Relaxed structures: I-4 Zr3Te(100) on Fm-3m NaCl(100)

1 cell of Zr3Te(100) on 4 of NaCl(100), with [001] along [001]; the film is strained by −1.7% and −2.3% in the plane and +2.2% along its normal. The learned potential PET-MAD placed the film on the substrate, for up to three pairs of terminations. DFT then relaxed up to 6 Å on each side of the interface, with the rest of the substrate held and the rest of the film rigid, and the same atoms of each slab alone.

The interface (28 Cl, 28 Na, 12 Te and 36 Zr atoms), relaxed in r2SCAN+rVV10:
104
Lattice="3.9255 3.9255 0 -7.8509 7.8509 0 0 0 50.4" pbc="T T F"
Cl -1.96 1.96 7.477
Cl -5.885 5.886 7.477
Cl -1.96 5.886 7.477
Cl -5.885 9.811 7.477
Na -3.922 3.924 7.583
Na 0.003 3.925 7.583
Na -7.848 7.85 7.583
Na -3.922 7.85 7.583
Na -1.952 1.968 10.29
Cl -3.923 3.925 10.322
Cl 0.002 3.925 10.322
Na -5.877 5.893 10.29
Na -1.952 5.893 10.29
Cl -7.848 7.85 10.322
Cl -3.923 7.85 10.322
Na -5.877 9.819 10.29
Na 0 0 13.089
Cl -1.963 1.963 13.089
Cl 1.963 1.963 13.089
Na -3.926 3.926 13.089
Na 0 3.926 13.089
Cl -5.888 5.888 13.089
Cl -1.963 5.888 13.089
Na -3.925 7.851 13.089
Cl 0 0 15.865
Na -1.963 1.963 15.865
Na 1.963 1.963 15.865
Cl -3.925 3.925 15.865
Cl 0 3.926 15.865
Na -5.888 5.888 15.865
Na -1.963 5.888 15.865
Cl -3.925 7.851 15.865
Na 0 0 18.64
Cl -1.963 1.963 18.64
Cl 1.963 1.963 18.64
Na -3.926 3.926 18.64
Na 0 3.926 18.64
Cl -5.888 5.888 18.64
Cl -1.963 5.888 18.64
Na -3.925 7.851 18.64
Na -1.904 1.935 21.344
Cl 0.025 3.935 21.349
Na -1.921 5.952 21.34
Cl -3.903 4.004 21.362
Na -5.901 9.784 21.509
Na -2.004 9.823 21.486
Cl -3.914 11.726 21.488
Cl -3.948 7.844 21.638
Cl -1.888 2 23.989
Na -3.663 4.046 24.017
Na 0.082 3.954 24.043
Cl -1.73 6.009 24.085
Cl -1.98 9.732 24.523
Cl 1.749 1.983 24.729
Na -4.016 7.806 24.727
Na 3.69 3.955 25.08
Zr -0.912 6.102 26.666
Zr -1.648 8.997 27.08
Te -2.768 4.018 27.174
Zr 0.808 2.6 27.402
Te -4.39 9.335 27.967
Zr 1.751 5.267 28.134
Zr -3.193 6.597 28.541
Zr -6.454 7.508 28.897
Zr -0.824 4.408 29.464
Zr -0.48 7.556 29.632
Te -0.189 1.71 30.144
Zr 2.327 3.087 30.324
Zr -3.361 8.802 30.735
Te -4.754 6.284 30.998
Zr 1.109 5.885 31.551
Zr -2.061 5.69 31.798
Zr -6.729 7.981 32.202
Zr 0.205 3.216 32.68
Te -4.835 10.004 33.022
Zr -1.123 8.269 33.097
Zr -4.079 7.319 33.836
Te -2.379 3.555 33.906
Zr 2.667 4.71 34.261
Zr -0.472 5.575 34.732
Zr -2.737 10.331 35.183
Zr 1.441 1.676 35.413
Te -2.143 7.64 35.938
Zr -3.542 5.085 36.152
Zr -1.379 2.929 36.579
Te 1.18 4.308 36.796
Zr -4.783 7.87 37.325
Zr -3.99 11.561 37.563
Zr -0.869 5.992 37.966
Zr -1.765 9.107 38.463
Te -2.904 4.094 38.797
Zr 0.856 2.39 38.895
Zr 1.861 5.361 39.7
Te -4.319 9.454 39.666
Zr -3.259 6.652 40.115
Zr -6.337 7.554 40.538
Zr -0.824 4.386 40.913
Zr -0.523 7.671 41.22
Zr 2.408 3.191 41.762
Te -0.014 1.714 41.962
Zr -3.393 8.82 42.275
Zr 1.169 6.056 42.755
Zr -2.163 5.658 42.949
Te -4.948 6.433 42.898

The strained slab of I-4 Zr3Te(100) alone (12 Te and 36 Zr atoms), relaxed in r2SCAN+rVV10:
48
Lattice="3.9255 3.9255 0 -7.8509 7.8509 0 0 0 30.24" pbc="T T F"
Zr -0.772 6.052 7.032
Te -2.662 4.011 7.285
Zr -1.66 8.887 7.446
Zr 0.662 2.705 7.748
Te -4.471 9.328 8.129
Zr 1.748 5.266 8.443
Zr -3.216 6.569 8.75
Zr -6.49 7.461 9.165
Zr -0.851 4.403 9.767
Zr -0.44 7.558 9.859
Te -0.182 1.698 10.439
Zr 2.334 3.068 10.579
Zr -3.362 8.785 10.96
Te -4.756 6.275 11.244
Zr 1.118 5.893 11.82
Zr -2.064 5.703 12.065
Zr -6.717 7.981 12.464
Zr 0.217 3.215 12.943
Te -4.823 10.004 13.284
Zr -1.111 8.268 13.359
Zr -4.067 7.318 14.098
Te -2.367 3.554 14.169
Zr 2.679 4.709 14.523
Zr -0.46 5.575 14.994
Zr -2.725 10.331 15.445
Zr 1.453 1.675 15.676
Te -2.131 7.64 16.201
Zr -3.53 5.084 16.414
Zr -1.366 2.928 16.841
Te 1.192 4.308 17.058
Zr -4.771 7.87 17.587
Zr -3.978 11.561 17.825
Zr -0.857 5.992 18.229
Zr -1.753 9.106 18.726
Te -2.892 4.093 19.059
Zr 0.868 2.39 19.157
Te -4.307 9.454 19.929
Zr 1.873 5.36 19.962
Zr -3.247 6.652 20.377
Zr -6.325 7.553 20.8
Zr -0.812 4.385 21.176
Zr -0.511 7.67 21.482
Zr 2.42 3.19 22.024
Te -0.002 1.714 22.224
Zr -3.381 8.82 22.538
Zr 1.181 6.055 23.018
Zr -2.151 5.658 23.211
Te -4.936 6.433 23.16

The interface (28 Cl, 28 Na, 12 Te and 36 Zr atoms), relaxed in r2SCAN+rVV10:
104
Lattice="3.9255 3.9255 0 -7.8509 7.8509 0 0 0 50.4" pbc="T T F"
Cl -1.96 1.96 7.46
Cl -5.885 5.886 7.46
Cl -1.96 5.886 7.46
Cl -5.885 9.811 7.46
Na -3.922 3.924 7.566
Na 0.003 3.925 7.566
Na -7.848 7.85 7.566
Na -3.922 7.85 7.566
Na -1.952 1.968 10.273
Cl -3.923 3.925 10.305
Cl 0.002 3.925 10.305
Na -5.877 5.893 10.273
Na -1.952 5.893 10.273
Cl -7.848 7.85 10.305
Cl -3.923 7.85 10.305
Na -5.877 9.819 10.273
Na 0 0 13.072
Cl -1.963 1.963 13.072
Cl 1.963 1.963 13.072
Na -3.926 3.926 13.072
Na 0 3.926 13.072
Cl -5.888 5.888 13.072
Cl -1.963 5.888 13.072
Na -3.925 7.851 13.072
Cl 0 0 15.847
Na -1.963 1.963 15.847
Na 1.963 1.963 15.847
Cl -3.925 3.925 15.847
Cl 0 3.926 15.847
Na -5.888 5.888 15.847
Na -1.963 5.888 15.847
Cl -3.925 7.851 15.847
Na 0 0 18.623
Cl -1.963 1.963 18.623
Cl 1.963 1.963 18.623
Na -3.926 3.926 18.623
Na 0 3.926 18.623
Cl -5.888 5.888 18.623
Cl -1.963 5.888 18.623
Na -3.925 7.851 18.623
Na -1.944 2.015 21.34
Cl 3.872 3.909 21.39
Cl -3.886 3.959 21.428
Na -5.879 5.888 21.387
Na -1.919 5.916 21.384
Cl -3.913 7.848 21.439
Na -5.911 9.756 21.433
Cl 0.057 3.947 21.463
Cl -1.891 2.155 24.085
Cl -5.896 5.919 24.09
Na -3.968 11.624 24.094
Cl -1.798 5.951 24.207
Na -3.921 4.162 24.294
Cl -5.996 9.614 24.344
Na 0.245 3.971 24.369
Na -3.886 7.866 24.36
Zr -1.913 2.515 26.733
Zr -1.512 5.898 26.856
Te 2.962 3.804 27.054
Zr 1.401 1.468 27.394
Te -1.979 8.588 27.719
Zr -4.402 7.07 28
Zr 0.177 4.152 28.445
Zr -3.184 3.947 28.754
Zr -3.869 10.105 29.254
Zr -0.891 1.503 29.654
Zr -2.18 6.617 30.009
Te -5.971 8.277 30.057
Zr -5.138 5.591 30.831
Te 0.453 5.774 30.881
Zr 1.596 2.99 31.269
Zr -1.563 3.881 31.741
Zr -3.825 8.614 32.175
Zr -7.498 7.81 32.406
Te -3.231 5.924 32.931
Zr -0.705 7.293 33.144
Zr 1.459 5.138 33.572
Te 0.092 2.591 33.788
Zr -5.871 6.154 34.317
Zr -5.078 9.845 34.556
Zr -1.929 4.302 35.001
Zr -2.846 7.387 35.479
Te -0.035 6.325 35.821
Zr -0.248 0.664 35.896
Zr 0.721 3.639 36.635
Te -5.43 7.726 36.705
Zr -4.31 4.956 37.06
Zr -3.523 9.747 37.531
Zr -1.821 2.706 37.919
Zr -1.634 5.844 38.161
Te 2.667 3.929 38.717
Zr 1.25 1.399 39.015
Zr -4.487 7.069 39.45
Te -1.903 8.45 39.541
Zr 0.044 4.298 40.132
Zr -3.131 3.905 40.23
Zr -3.99 10.036 40.759
Zr -0.961 1.496 41.229
Zr -2.248 6.488 41.547
Te -6.07 8.14 41.857
Zr -4.872 5.389 42.206
Zr 1.294 3.121 42.593
Te 0.419 6.033 42.704
Zr -1.415 3.949 42.964

The strained slab of I-4 Zr3Te(100) alone (12 Te and 36 Zr atoms), relaxed in r2SCAN+rVV10:
48
Lattice="3.9255 3.9255 0 -7.8509 7.8509 0 0 0 30.24" pbc="T T F"
Zr -1.833 2.57 7.001
Te 2.956 3.779 7.113
Zr -1.366 5.946 7.223
Zr 1.373 1.466 7.72
Te -1.885 8.671 7.938
Zr -4.324 7.16 8.243
Zr 0.229 4.169 8.725
Zr -3.125 3.927 9.044
Zr -3.844 10.169 9.46
Zr -0.848 1.495 9.872
Zr -2.11 6.646 10.228
Te -5.91 8.29 10.322
Zr -5.095 5.612 11.073
Te 0.505 5.781 11.151
Zr 1.638 3 11.517
Zr -1.522 3.896 11.994
Zr -3.779 8.633 12.424
Zr -7.452 7.829 12.655
Te -3.185 5.943 13.18
Zr -0.658 7.312 13.393
Zr 1.505 5.157 13.821
Te 0.138 2.611 14.037
Zr -5.825 6.173 14.566
Zr -5.032 9.864 14.805
Zr -1.883 4.321 15.25
Zr -2.8 7.406 15.728
Zr -0.202 0.683 16.145
Te 0.011 6.344 16.07
Zr 0.767 3.658 16.884
Te -5.384 7.746 16.954
Zr -4.263 4.975 17.309
Zr -3.476 9.766 17.78
Zr -1.775 2.725 18.168
Zr -1.587 5.863 18.41
Te 2.713 3.948 18.966
Zr 1.297 1.418 19.264
Zr -4.441 7.088 19.699
Te -1.857 8.469 19.79
Zr 0.091 4.317 20.381
Zr -3.085 3.924 20.479
Zr -3.944 10.055 21.008
Zr -0.915 1.516 21.478
Zr -2.202 6.507 21.796
Te -6.023 8.159 22.106
Zr -4.826 5.408 22.455
Zr 1.34 3.14 22.842
Te 0.465 6.052 22.953
Zr -1.368 3.968 23.213

The interface (28 Cl, 28 Na, 12 Te and 36 Zr atoms), relaxed in r2SCAN+rVV10:
104
Lattice="3.9255 3.9255 0 -7.8509 7.8509 0 0 0 50.4" pbc="T T F"
Cl -1.96 1.96 7.14
Cl -5.885 5.886 7.14
Cl -1.96 5.886 7.14
Cl -5.885 9.811 7.14
Na -3.922 3.924 7.246
Na 0.003 3.925 7.246
Na -7.848 7.85 7.246
Na -3.922 7.85 7.246
Na -1.952 1.968 9.954
Cl -3.923 3.925 9.985
Cl 0.002 3.925 9.985
Na -5.877 5.893 9.954
Na -1.952 5.893 9.954
Cl -7.848 7.85 9.985
Cl -3.923 7.85 9.985
Na -5.877 9.819 9.954
Na 0 0 12.752
Cl -1.963 1.963 12.752
Cl 1.963 1.963 12.752
Na -3.926 3.926 12.752
Na 0 3.926 12.752
Cl -5.888 5.888 12.752
Cl -1.963 5.888 12.752
Na -3.925 7.851 12.752
Cl 0 0 15.528
Na -1.963 1.963 15.528
Na 1.963 1.963 15.528
Cl -3.925 3.925 15.528
Cl 0 3.926 15.528
Na -5.888 5.888 15.528
Na -1.963 5.888 15.528
Cl -3.925 7.851 15.528
Na 0 0 18.303
Cl -1.963 1.963 18.303
Cl 1.963 1.963 18.303
Na -3.926 3.926 18.303
Na 0 3.926 18.303
Cl -5.888 5.888 18.303
Cl -1.963 5.888 18.303
Na -3.925 7.851 18.303
Cl -7.825 7.838 20.988
Na -2.001 2.001 21.078
Na 1.966 1.979 21.076
Cl 0.022 3.905 21.108
Na -1.965 5.883 21.122
Cl -0.028 7.87 21.098
Na -1.973 9.758 21.093
Cl -3.986 7.847 21.206
Na -0.035 0.089 23.551
Cl -1.974 1.994 23.818
Cl -1.952 5.882 23.854
Cl 2.002 2.058 24.043
Na -3.885 3.913 23.959
Na -0.041 3.981 23.975
Na -3.987 7.691 24.113
Cl -2.039 9.68 24.081
Te 0.144 0.174 26.417
Zr -2.294 9.386 26.816
Zr -5.627 9.868 27.036
Zr -0.184 7.187 27.832
Te 0.384 4.322 27.93
Zr -3.676 6.484 27.908
Zr -1.009 1.815 28.501
Zr -6.588 7.65 29.082
Te -4.046 9.051 29.229
Zr -2.075 4.688 29.691
Zr -1.351 8.476 30.006
Zr 1.677 2.927 30.272
Zr 0.808 5.948 30.796
Te -0.314 0.969 31.205
Zr -4.4 7.106 31.315
Zr -3.476 10.078 32.049
Te -1.756 6.296 32.088
Zr -0.635 3.525 32.443
Zr -3.773 4.391 32.913
Zr -6.039 9.146 33.364
Zr 2.065 4.416 33.595
Te -5.445 6.455 34.12
Zr -2.919 7.825 34.333
Zr -0.755 5.669 34.761
Te -2.122 3.123 34.977
Zr -4.16 10.611 35.507
Zr 0.559 2.526 35.745
Zr -4.143 4.834 36.19
Zr -5.06 7.919 36.668
Te -2.249 6.857 37.01
Zr 1.463 5.121 37.085
Zr -1.493 4.171 37.824
Te 0.207 0.408 37.894
Zr -2.632 9.4 38.233
Zr 2.11 2.438 38.749
Zr -0.124 7.152 39.137
Zr -3.863 6.38 39.358
Te 0.432 4.452 39.92
Zr -1.021 1.941 40.129
Zr -6.679 7.605 40.692
Te -4.122 8.983 40.759
Zr -2.168 4.835 41.186
Zr -1.405 8.375 41.483
Zr 1.779 2.88 41.936
Zr 0.716 6.167 42.255
Zr -4.122 6.82 42.671
Te -0.396 1.113 42.985
Zr -3.244 10.085 43.284

The strained slab of I-4 Zr3Te(100) alone (12 Te and 36 Zr atoms), relaxed in r2SCAN+rVV10:
48
Lattice="3.9255 3.9255 0 -7.8509 7.8509 0 0 0 30.24" pbc="T T F"
Te 0.295 0.306 6.511
Zr -2.443 9.315 7.324
Zr -5.568 10.128 7.527
Zr -0.206 7.24 8.168
Te 0.33 4.368 8.343
Zr -3.783 6.487 8.36
Zr -1.023 1.784 8.786
Zr -6.636 7.63 9.341
Te -4.105 9.065 9.701
Zr -2.117 4.692 10.07
Zr -1.41 8.465 10.401
Zr 1.659 2.972 10.633
Zr 0.801 5.975 11.13
Te -0.304 0.98 11.548
Zr -4.426 7.096 11.715
Zr -3.496 10.094 12.443
Te -1.76 6.3 12.466
Zr -0.64 3.53 12.821
Zr -3.778 4.395 13.292
Zr -6.044 9.151 13.743
Zr 2.06 4.421 13.973
Te -5.449 6.46 14.498
Zr -2.923 7.83 14.712
Zr -0.759 5.674 15.139
Te -2.126 3.128 15.355
Zr -4.164 10.616 15.885
Zr 0.554 2.53 16.123
Zr -4.147 4.838 16.568
Zr -5.064 7.924 17.046
Te -2.254 6.862 17.388
Zr 1.459 5.126 17.463
Zr -1.497 4.176 18.202
Te 0.202 0.412 18.272
Zr -2.637 9.404 18.611
Zr 2.105 2.443 19.127
Zr -0.129 7.156 19.515
Zr -3.868 6.385 19.736
Te 0.427 4.457 20.298
Zr -1.026 1.946 20.507
Zr -6.684 7.609 21.07
Te -4.127 8.987 21.137
Zr -2.173 4.84 21.564
Zr -1.41 8.379 21.861
Zr 1.774 2.884 22.314
Zr 0.711 6.171 22.633
Zr -4.127 6.824 23.049
Te -0.4 1.118 23.363
Zr -3.248 10.09 23.662
